Relaxed structures from a DFT study of the bcc Mo(110) / Pd3Si-terminated Fe2P-type Pd2Si(0001) junction

They can include metastable forms and reference structures, such as a clean host or a free molecule. Learned potentials proposed many of the starting structures, and made any amorphous part.

The stack (Mo105Pd86Si41), relaxed in r2SCAN under constraints:
232
Lattice="12.9192 0 0 6.219 11.3205 0 0 0 36" pbc="T T F"
Mo 9.068 0.27 6.5
Mo 1.367 0.809 6.5
Mo 6.585 1.348 6.5
Mo 11.802 1.887 6.5
Mo 4.101 2.426 6.5
Mo 9.319 2.965 6.5
Mo 14.537 3.504 6.5
Mo 6.835 4.043 6.5
Mo 12.053 4.582 6.5
Mo 4.351 5.121 6.5
Mo 9.569 5.66 6.5
Mo 14.787 6.199 6.5
Mo 7.085 6.738 6.5
Mo 12.303 7.277 6.5
Mo 4.602 7.817 6.5
Mo 9.819 8.356 6.5
Mo 15.037 8.895 6.5
Mo 7.336 9.434 6.5
Mo 12.553 9.973 6.5
Mo 17.771 10.512 6.5
Mo 10.07 11.051 6.5
Mo 0 0 8.74
Mo 5.218 0.539 8.74
Mo 10.435 1.078 8.74
Mo 2.734 1.617 8.74
Mo 7.952 2.156 8.74
Mo 13.17 2.695 8.74
Mo 5.468 3.234 8.74
Mo 10.686 3.773 8.74
Mo 2.984 4.313 8.74
Mo 8.202 4.852 8.74
Mo 13.42 5.391 8.74
Mo 5.718 5.93 8.74
Mo 10.936 6.469 8.74
Mo 16.154 7.008 8.74
Mo 8.452 7.547 8.74
Mo 13.67 8.086 8.74
Mo 5.969 8.625 8.74
Mo 11.186 9.164 8.74
Mo 16.404 9.703 8.74
Mo 8.703 10.242 8.74
Mo 13.92 10.781 8.74
Mo 9.06 0.275 10.978
Mo 1.373 0.809 10.974
Mo 6.575 1.366 10.989
Mo 11.8 1.889 10.966
Mo 4.1 2.437 11.004
Mo 9.306 2.977 10.978
Mo 14.548 3.496 10.991
Mo 6.825 4.049 11.003
Mo 12.064 4.577 10.971
Mo 4.355 5.114 11.009
Mo 9.565 5.654 10.975
Mo 14.804 6.185 10.994
Mo 7.086 6.723 10.99
Mo 12.306 7.269 10.967
Mo 4.606 7.795 10.994
Mo 9.819 8.358 10.966
Mo 15.043 8.883 10.968
Mo 7.336 9.421 10.972
Mo 12.552 9.982 10.977
Mo 17.777 10.503 10.966
Mo 10.068 11.068 10.977
Mo 5.194 0.555 13.241
Mo 10.418 1.096 13.158
Mo 7.948 2.187 13.242
Mo 13.181 2.688 13.2
Mo 10.691 3.778 13.205
Mo 13.45 5.365 13.21
Mo 10.953 6.467 13.175
Mo 8.456 7.533 13.2
Mo 13.679 8.077 13.188
Mo 5.975 8.585 13.211
Mo 11.181 9.19 13.16
Mo 16.408 9.688 13.188
Mo 8.695 10.241 13.204
Mo 13.908 10.808 13.192
Mo 6.211 11.307 13.176
Mo 2.718 1.607 13.274
Mo 5.463 3.243 13.285
Mo 3.001 4.304 13.296
Mo 8.218 4.862 13.275
Mo 5.719 5.91 13.294
Mo 16.178 6.961 13.271
Mo 11.774 1.882 15.344
Mo 12.283 7.299 15.277
Mo 9.84 8.38 15.34
Mo 15.04 8.888 15.296
Mo 17.76 10.543 15.276
Mo 9.05 0.345 15.377
Mo 1.25 0.738 15.431
Mo 12.117 4.583 15.397
Mo 9.691 5.724 15.432
Mo 7.3 9.375 15.394
Mo 12.495 10.027 15.381
Mo 6.6 1.319 15.46
Mo 4.097 2.399 15.536
Mo 9.374 2.987 15.475
Mo 14.551 3.452 15.498
Mo 6.857 4.041 15.54
Mo 14.768 6.115 15.529
Mo 7.125 6.701 15.5
Mo 4.685 7.782 15.527
Mo 10.019 11.014 15.477
Mo 4.342 5.134 15.642
Si 13.615 8.191 17.193
Si 16.339 9.802 17.191
Si 10.876 4.188 17.547
Si 8.237 10.275 17.548
Pd 14.068 10.534 17.519
Pd 10.675 0.832 17.599
Pd 2.56 1.377 17.62
Pd 12.925 2.683 17.593
Si 5.539 3.111 17.557
Pd 8.496 4.89 17.62
Pd 8.584 7.758 17.592
Pd 11.288 8.83 17.601
Pd 5.234 0.591 17.731
Pd 7.898 2.168 17.732
Pd 15.904 7.432 17.749
Pd 12.748 6.05 17.758
Pd 5.712 9.529 17.756
Pd 15.291 4.421 17.885
Pd 5.922 6.518 17.888
Pd 0.822 0.142 19.469
Pd 4.113 2.761 19.527
Pd 10.412 2.839 19.531
Pd 6.537 4.192 19.527
Pd 10.416 5.813 19.468
Pd 9.652 10.031 19.528
Si 1.633 2.471 19.614
Si 7.983 6.229 19.609
Pd 13.574 8.355 19.551
Pd 16.213 9.913 19.551
Pd 3.977 5.754 19.743
Si 14.53 6.09 19.687
Si 4.819 7.988 19.69
Pd 7.253 0.216 19.839
Si 11.425 0.577 19.846
Pd 12.978 4.288 19.779
Pd 7.145 8.485 19.776
Si 11.143 8.053 19.85
Si 4.906 0.522 20.094
Si 8.114 2.42 20.098
Pd 2.841 0.949 21.339
Si 4.859 4.266 21.347
Pd 8.736 4.44 21.339
Si 11.219 4.361 21.336
Si 14.445 9.892 21.291
Si 7.93 10.058 21.336
Pd 9.544 0.798 21.373
Pd 12.628 2.051 21.38
Pd 2.328 4.141 21.371
Pd 6.189 6.422 21.369
Pd 12.466 6.554 21.365
Pd 9.265 7.705 21.379
Pd 15.716 7.733 21.352
Pd 11.86 9.81 21.372
Pd 18.325 10.025 21.366
Pd 6.125 2.117 21.511
Pd 7.313 0.116 23.068
Pd 0.837 0.155 23.148
Pd 10.449 2.831 23.083
Pd 12.985 4.322 23.076
Pd 3.951 5.802 23.084
Pd 10.398 5.811 23.148
Si 14.491 6.199 23.125
Si 4.742 8.077 23.127
Pd 7.112 8.492 23.077
Pd 13.593 8.462 23.115
Pd 16.11 9.949 23.114
Pd 9.642 9.993 23.082
Si 4.922 0.538 23.234
Si 11.377 0.544 23.2
Si 1.618 2.446 23.194
Si 8.092 2.414 23.234
Pd 4.005 2.801 23.157
Pd 6.552 4.305 23.156
Si 8.011 6.227 23.195
Si 11.199 8.082 23.2
Pd 2.979 0.854 24.861
Pd 9.438 0.854 24.861
Pd 6.149 2.082 24.861
Pd 12.609 2.082 24.861
Si 4.826 4.317 24.861
Pd 8.752 4.269 24.861
Si 11.286 4.317 24.861
Pd 15.212 4.269 24.861
Pd 6.088 6.514 24.861
Pd 12.548 6.514 24.861
Pd 9.258 7.742 24.861
Pd 15.718 7.742 24.861
Pd 11.861 9.929 24.861
Pd 18.321 9.929 24.861
Si 7.936 9.977 24.861
Si 14.395 9.977 24.861
Pd 0.829 0.156 26.601
Pd 7.289 0.156 26.601
Si 4.91 0.551 26.601
Si 11.37 0.551 26.601
Si 1.628 2.431 26.601
Si 8.088 2.431 26.601
Pd 4.006 2.812 26.601
Pd 10.466 2.812 26.601
Pd 6.541 4.311 26.601
Pd 13.001 4.311 26.601
Pd 3.939 5.816 26.601
Pd 10.398 5.816 26.601
Si 8.02 6.211 26.601
Si 14.479 6.211 26.601
Si 4.738 8.091 26.601
Si 11.197 8.091 26.601
Pd 7.116 8.472 26.601
Pd 13.575 8.472 26.601
Pd 9.65 9.971 26.601
Pd 16.11 9.971 26.601
Pd 2.979 0.854 28.341
Pd 9.438 0.854 28.341
Pd 6.149 2.082 28.341
Pd 12.609 2.082 28.341
Si 4.826 4.317 28.341
Pd 8.752 4.269 28.341
Si 11.286 4.317 28.341
Pd 15.212 4.269 28.341
Pd 6.088 6.514 28.341
Pd 12.548 6.514 28.341
Pd 9.258 7.742 28.341
Pd 15.718 7.742 28.341
Pd 11.861 9.929 28.341
Pd 18.321 9.929 28.341
Si 7.936 9.977 28.341
Si 14.395 9.977 28.341

The stack (Mo105Pd86Si41), relaxed in r2SCAN under constraints:
232
Lattice="12.9192 0 0 6.219 11.3205 0 0 0 36" pbc="T T F"
Mo 9.068 0.27 6.5
Mo 1.367 0.809 6.5
Mo 6.585 1.348 6.5
Mo 11.802 1.887 6.5
Mo 4.101 2.426 6.5
Mo 9.319 2.965 6.5
Mo 14.537 3.504 6.5
Mo 6.835 4.043 6.5
Mo 12.053 4.582 6.5
Mo 4.351 5.121 6.5
Mo 9.569 5.66 6.5
Mo 14.787 6.199 6.5
Mo 7.085 6.738 6.5
Mo 12.303 7.277 6.5
Mo 4.602 7.817 6.5
Mo 9.819 8.356 6.5
Mo 15.037 8.895 6.5
Mo 7.336 9.434 6.5
Mo 12.553 9.973 6.5
Mo 17.771 10.512 6.5
Mo 10.07 11.051 6.5
Mo 0 0 8.74
Mo 5.218 0.539 8.74
Mo 10.435 1.078 8.74
Mo 2.734 1.617 8.74
Mo 7.952 2.156 8.74
Mo 13.17 2.695 8.74
Mo 5.468 3.234 8.74
Mo 10.686 3.773 8.74
Mo 2.984 4.313 8.74
Mo 8.202 4.852 8.74
Mo 13.42 5.391 8.74
Mo 5.718 5.93 8.74
Mo 10.936 6.469 8.74
Mo 16.154 7.008 8.74
Mo 8.452 7.547 8.74
Mo 13.67 8.086 8.74
Mo 5.969 8.625 8.74
Mo 11.186 9.164 8.74
Mo 16.404 9.703 8.74
Mo 8.703 10.242 8.74
Mo 13.92 10.781 8.74
Mo 9.067 0.272 10.999
Mo 1.361 0.813 10.97
Mo 6.593 1.336 10.999
Mo 11.792 1.892 10.993
Mo 4.111 2.422 10.977
Mo 9.318 2.955 10.999
Mo 14.533 3.503 10.969
Mo 6.839 4.032 10.989
Mo 12.053 4.576 10.982
Mo 4.351 5.117 10.972
Mo 9.572 5.644 10.983
Mo 14.788 6.203 10.975
Mo 7.088 6.728 10.971
Mo 12.305 7.274 10.969
Mo 4.594 7.823 10.984
Mo 9.826 8.352 10.96
Mo 15.034 8.911 10.986
Mo 7.33 9.437 10.972
Mo 12.563 9.975 10.98
Mo 17.762 10.525 10.988
Mo 10.074 11.049 10.967
Mo 12.893 0.022 13.228
Mo 5.224 0.529 13.209
Mo 2.74 1.621 13.186
Mo 13.163 2.688 13.222
Mo 5.484 3.22 13.227
Mo 2.999 4.313 13.193
Mo 8.221 4.821 13.24
Mo 13.424 5.392 13.185
Mo 5.735 5.931 13.207
Mo 10.932 6.453 13.194
Mo 16.151 7.031 13.189
Mo 8.464 7.535 13.188
Mo 13.661 8.085 13.214
Mo 5.952 8.643 13.199
Mo 11.178 9.143 13.191
Mo 8.686 10.248 13.155
Mo 10.415 1.088 13.291
Mo 7.954 2.139 13.262
Mo 10.687 3.767 13.256
Mo 16.379 9.724 13.265
Mo 13.911 10.764 13.293
Mo 14.518 3.502 15.34
Mo 7.166 6.757 15.306
Mo 7.329 9.446 15.347
Mo 10.045 11.018 15.317
Mo 1.339 0.796 15.415
Mo 6.572 1.311 15.444
Mo 12.072 4.577 15.392
Mo 4.372 5.156 15.366
Mo 14.824 6.268 15.369
Mo 12.26 7.238 15.417
Mo 4.558 7.875 15.415
Mo 9.773 8.366 15.354
Mo 4.147 2.394 15.473
Mo 9.291 3.028 15.524
Mo 6.833 3.981 15.476
Mo 9.632 5.71 15.504
Mo 15.01 8.858 15.502
Mo 12.466 9.911 15.469
Mo 17.775 10.517 15.457
Mo 9.077 0.271 15.601
Mo 11.807 1.902 15.584
Si 2.953 4.243 17.296
Si 5.811 6.119 17.251
Si 2.863 1.338 17.398
Pd 6.247 8.419 17.464
Pd 8.871 9.994 17.536
Pd 5.124 0.379 17.595
Pd 13.659 5.381 17.595
Si 13.159 7.977 17.612
Si 10.089 1.722 17.662
Pd 13.671 2.55 17.728
Pd 8.06 5.227 17.684
Pd 16.35 6.661 17.698
Pd 16.513 9.666 17.682
Pd 13.841 10.334 17.692
Pd 19.097 11.252 17.735
Pd 7.592 2.033 17.771
Pd 5.299 3.831 17.763
Pd 10.916 4.137 17.756
Pd 10.56 7.541 17.758
Si 9.753 5.817 19.436
Pd 8.179 7.691 19.356
Pd 12.05 9.214 19.524
Si 6.669 0.209 19.648
Pd 9.134 0.501 19.572
Pd 2.531 0.567 19.606
Pd 11.587 1.948 19.564
Pd 2.529 3.61 19.582
Pd 5.671 6.112 19.621
Pd 12.098 6.227 19.621
Pd 14.648 7.764 19.568
Pd 9.037 3.496 19.694
Si 12.956 3.967 19.653
Si 9.71 9.534 19.701
Pd 5.11 2.025 19.753
Si 6.684 3.845 19.843
Pd 5.588 9.285 19.834
Si 3.257 5.842 20.002
Si 16.143 9.593 20.033
Si 0.22 0.144 20.102
Pd 7.949 5.541 21.295
Si 6.625 7.66 21.266
Pd 10.358 7.662 21.272
Si 12.886 7.74 21.312
Pd 7.927 9.825 21.34
Pd 7.367 1.945 21.389
Si 9.886 2.029 21.369
Si 3.372 2.062 21.353
Pd 13.769 2.151 21.36
Pd 4.629 4.249 21.397
Pd 11.2 4.208 21.389
Pd 14.164 5.442 21.372
Pd 16.888 7.648 21.409
Pd 14.087 9.99 21.355
Pd 10.889 11.077 21.369
Pd 17.357 11.174 21.508
Pd 2.54 0.568 23.087
Pd 5.095 2.038 23.094
Pd 2.499 3.567 23.127
Pd 8.966 3.558 23.091
Si 6.594 3.943 23.149
Si 9.753 5.829 23.135
Pd 5.712 6.208 23.073
Pd 12.106 6.248 23.102
Pd 8.212 7.698 23.13
Pd 14.644 7.719 23.07
Pd 5.654 9.188 23.065
Pd 12.05 9.189 23.114
Si 0.185 0.159 23.23
Si 6.629 0.156 23.161
Pd 9.014 0.54 23.154
Pd 11.569 2.051 23.15
Si 13.021 3.973 23.197
Si 3.305 5.837 23.189
Si 9.692 9.604 23.194
Si 16.157 9.592 23.208
Pd 7.307 2.01 24.856
Pd 13.767 2.01 24.856
Si 3.382 2.059 24.856
Si 9.841 2.059 24.856
Pd 4.644 4.256 24.856
Pd 11.103 4.256 24.856
Pd 7.814 5.484 24.856
Pd 14.274 5.484 24.856
Si 6.491 7.719 24.856
Pd 10.417 7.67 24.856
Si 12.951 7.719 24.856
Pd 16.877 7.67 24.856
Pd 7.753 9.916 24.856
Pd 14.213 9.916 24.856
Pd 10.923 11.144 24.856
Pd 17.383 11.144 24.856
Si 0.184 0.172 26.596
Si 6.643 0.172 26.596
Pd 2.562 0.553 26.596
Pd 9.021 0.553 26.596
Pd 5.096 2.052 26.596
Pd 11.556 2.052 26.596
Pd 2.494 3.558 26.596
Pd 8.954 3.558 26.596
Si 6.575 3.953 26.596
Si 13.035 3.953 26.596
Si 3.293 5.832 26.596
Si 9.753 5.832 26.596
Pd 5.671 6.213 26.596
Pd 12.131 6.213 26.596
Pd 8.206 7.713 26.596
Pd 14.666 7.713 26.596
Pd 5.604 9.218 26.596
Pd 12.063 9.218 26.596
Si 9.685 9.613 26.596
Si 16.144 9.613 26.596
Pd 7.307 2.01 28.336
Pd 13.767 2.01 28.336
Si 3.382 2.059 28.336
Si 9.841 2.059 28.336
Pd 4.644 4.256 28.336
Pd 11.103 4.256 28.336
Pd 7.814 5.484 28.336
Pd 14.274 5.484 28.336
Si 6.491 7.719 28.336
Pd 10.417 7.67 28.336
Si 12.951 7.719 28.336
Pd 16.877 7.67 28.336
Pd 7.753 9.916 28.336
Pd 14.213 9.916 28.336
Pd 10.923 11.144 28.336
Pd 17.383 11.144 28.336

The stack (Mo104Pd88Si42), relaxed in r2SCAN under constraints:
234
Lattice="12.9192 0 0 6.219 11.3205 0 0 0 36" pbc="T T F"
Mo 9.068 0.27 6.5
Mo 1.367 0.809 6.5
Mo 6.585 1.348 6.5
Mo 11.802 1.887 6.5
Mo 4.101 2.426 6.5
Mo 9.319 2.965 6.5
Mo 14.537 3.504 6.5
Mo 6.835 4.043 6.5
Mo 12.053 4.582 6.5
Mo 4.351 5.121 6.5
Mo 9.569 5.66 6.5
Mo 14.787 6.199 6.5
Mo 7.085 6.738 6.5
Mo 12.303 7.277 6.5
Mo 4.602 7.817 6.5
Mo 9.819 8.356 6.5
Mo 15.037 8.895 6.5
Mo 7.336 9.434 6.5
Mo 12.553 9.973 6.5
Mo 17.771 10.512 6.5
Mo 10.07 11.051 6.5
Mo 0 0 8.74
Mo 5.218 0.539 8.74
Mo 10.435 1.078 8.74
Mo 2.734 1.617 8.74
Mo 7.952 2.156 8.74
Mo 13.17 2.695 8.74
Mo 5.468 3.234 8.74
Mo 10.686 3.773 8.74
Mo 2.984 4.313 8.74
Mo 8.202 4.852 8.74
Mo 13.42 5.391 8.74
Mo 5.718 5.93 8.74
Mo 10.936 6.469 8.74
Mo 16.154 7.008 8.74
Mo 8.452 7.547 8.74
Mo 13.67 8.086 8.74
Mo 5.969 8.625 8.74
Mo 11.186 9.164 8.74
Mo 16.404 9.703 8.74
Mo 8.703 10.242 8.74
Mo 13.92 10.781 8.74
Mo 9.066 0.272 10.978
Mo 1.365 0.791 10.975
Mo 6.58 1.358 10.985
Mo 11.8 1.879 10.966
Mo 4.098 2.43 10.984
Mo 9.309 2.974 10.976
Mo 14.543 3.499 10.976
Mo 6.832 4.051 10.978
Mo 12.053 4.588 10.965
Mo 4.354 5.125 10.994
Mo 9.57 5.675 10.97
Mo 14.797 6.192 10.976
Mo 7.086 6.736 10.988
Mo 12.315 7.284 10.981
Mo 4.607 7.804 10.987
Mo 9.815 8.366 10.977
Mo 15.045 8.887 10.979
Mo 7.332 9.425 10.981
Mo 12.55 9.982 10.968
Mo 17.763 10.493 10.997
Mo 10.065 11.062 10.983
Mo 5.203 0.561 13.212
Mo 10.414 1.066 13.178
Mo 7.943 2.192 13.21
Mo 13.181 2.698 13.16
Mo 10.681 3.795 13.169
Mo 2.983 4.295 13.239
Mo 8.193 4.863 13.238
Mo 13.431 5.405 13.206
Mo 5.724 5.896 13.24
Mo 10.932 6.491 13.19
Mo 8.443 7.562 13.228
Mo 13.688 8.083 13.207
Mo 5.978 8.61 13.237
Mo 11.194 9.178 13.188
Mo 16.399 9.668 13.243
Mo 8.706 10.232 13.243
Mo 13.952 10.776 13.197
Mo 6.217 11.285 13.203
Mo 2.728 1.606 13.255
Mo 5.448 3.252 13.25
Mo 16.153 6.998 13.256
Mo 11.875 1.874 15.203
Mo 6.598 1.397 15.34
Mo 12.083 4.63 15.328
Mo 12.542 9.953 15.259
Mo 9.084 0.305 15.41
Mo 1.331 0.755 15.419
Mo 9.32 3.046 15.409
Mo 14.494 3.512 15.425
Mo 9.604 5.74 15.411
Mo 14.782 6.182 15.443
Mo 12.347 7.307 15.421
Mo 4.684 7.679 15.428
Mo 9.897 8.382 15.449
Mo 17.68 10.427 15.427
Mo 4.063 2.405 15.546
Mo 7.061 6.696 15.458
Mo 7.315 9.417 15.493
Mo 10.103 11.042 15.491
Mo 6.806 4.029 15.563
Mo 4.292 5.081 15.559
Si 16.074 9.029 16.876
Si 10.529 1.688 17.243
Pd 13.879 8.439 17.292
Si 13.61 10.904 17.283
Pd 12.773 2.949 17.491
Si 10.768 4.302 17.453
Pd 8.3 7.712 17.524
Pd 12.508 0.257 17.61
Si 8.854 10.042 17.598
Pd 5.381 0.999 17.747
Pd 8.089 1.963 17.714
Pd 8.446 4.814 17.726
Pd 13.366 5.627 17.7
Pd 10.889 6.814 17.729
Pd 11.354 9.597 17.703
Pd 2.448 1.145 17.769
Si 5.114 3.472 17.75
Pd 2.731 3.914 17.761
Pd 5.865 5.817 17.781
Pd 16.12 6.754 17.826
Pd 5.549 8.764 17.883
Pd 15.926 11.016 18.177
Pd 7.366 10.546 19.612
Pd 10.632 1.952 19.657
Pd 6.689 3.413 19.669
Si 14.76 5.351 19.717
Pd 16.257 8.878 19.748
Pd 13.544 10.622 19.694
Pd 10.534 4.889 19.758
Si 4.912 7.133 19.793
Pd 13.675 7.505 19.818
Pd 9.721 8.989 19.783
Si 17.834 10.841 19.799
Pd 4.097 2 19.875
Pd 4.192 4.888 19.857
Pd 7.21 7.536 19.918
Si 11.156 10.983 19.879
Pd 13.249 3.498 19.971
Si 8.136 5.334 20.033
Si 8.254 1.516 20.112
Si 1.749 1.566 20.068
Si 11.327 7.204 20.052
Si 14.539 9.058 21.426
Pd 15.87 11.213 21.376
Pd 12.68 1.09 21.463
Pd 6.273 1.191 21.548
Pd 8.882 3.39 21.529
Si 11.415 3.402 21.496
Si 8.062 9.112 21.515
Pd 11.987 9.135 21.505
Pd 5.551 9.211 21.511
Si 5.01 3.428 21.572
Pd 2.475 3.48 21.642
Pd 6.25 5.578 21.626
Pd 12.569 5.679 21.619
Pd 9.386 6.803 21.599
Pd 15.862 6.786 21.564
Pd 9.346 11.273 21.551
Pd 10.595 1.89 23.242
Pd 16.231 9.072 23.246
Pd 13.694 10.575 23.236
Si 1.774 1.556 23.33
Pd 4.156 1.902 23.291
Pd 6.701 3.385 23.31
Pd 13.118 3.392 23.25
Pd 4.106 4.932 23.34
Pd 10.517 4.878 23.31
Si 14.61 5.323 23.293
Si 4.867 7.213 23.294
Si 11.345 7.18 23.342
Pd 7.234 7.613 23.269
Pd 13.716 7.612 23.264
Pd 9.792 9.063 23.278
Pd 7.212 10.6 23.298
Si 11.291 10.956 23.343
Si 17.73 10.953 23.348
Si 8.235 1.514 23.374
Si 8.144 5.324 23.392
Pd 6.29 1.185 25.026
Pd 12.75 1.185 25.026
Pd 2.434 3.371 25.026
Si 4.967 3.419 25.026
Pd 8.893 3.371 25.026
Si 11.427 3.419 25.026
Pd 6.23 5.616 25.026
Pd 12.689 5.616 25.026
Pd 9.4 6.845 25.026
Pd 15.859 6.845 25.026
Pd 5.543 9.031 25.026
Pd 12.003 9.031 25.026
Si 8.077 9.08 25.026
Si 14.536 9.08 25.026
Pd 9.339 11.277 25.026
Pd 15.799 11.277 25.026
Si 1.769 1.533 26.766
Si 8.229 1.533 26.766
Pd 4.147 1.914 26.766
Pd 10.607 1.914 26.766
Pd 6.682 3.413 26.766
Pd 13.142 3.413 26.766
Pd 4.08 4.919 26.766
Pd 10.54 4.919 26.766
Si 8.161 5.314 26.766
Si 14.62 5.314 26.766
Si 4.879 7.193 26.766
Si 11.338 7.193 26.766
Pd 7.257 7.574 26.766
Pd 13.716 7.574 26.766
Pd 9.792 9.074 26.766
Pd 16.251 9.074 26.766
Pd 7.19 10.579 26.766
Pd 13.649 10.579 26.766
Si 11.27 10.974 26.766
Si 17.73 10.974 26.766
Pd 6.29 1.185 28.505
Pd 12.75 1.185 28.505
Pd 2.434 3.371 28.505
Si 4.967 3.419 28.505
Pd 8.893 3.371 28.505
Si 11.427 3.419 28.505
Pd 6.23 5.616 28.505
Pd 12.689 5.616 28.505
Pd 9.4 6.845 28.505
Pd 15.859 6.845 28.505
Pd 5.543 9.031 28.505
Pd 12.003 9.031 28.505
Si 8.077 9.08 28.505
Si 14.536 9.08 28.505
Pd 9.339 11.277 28.505
Pd 15.799 11.277 28.505
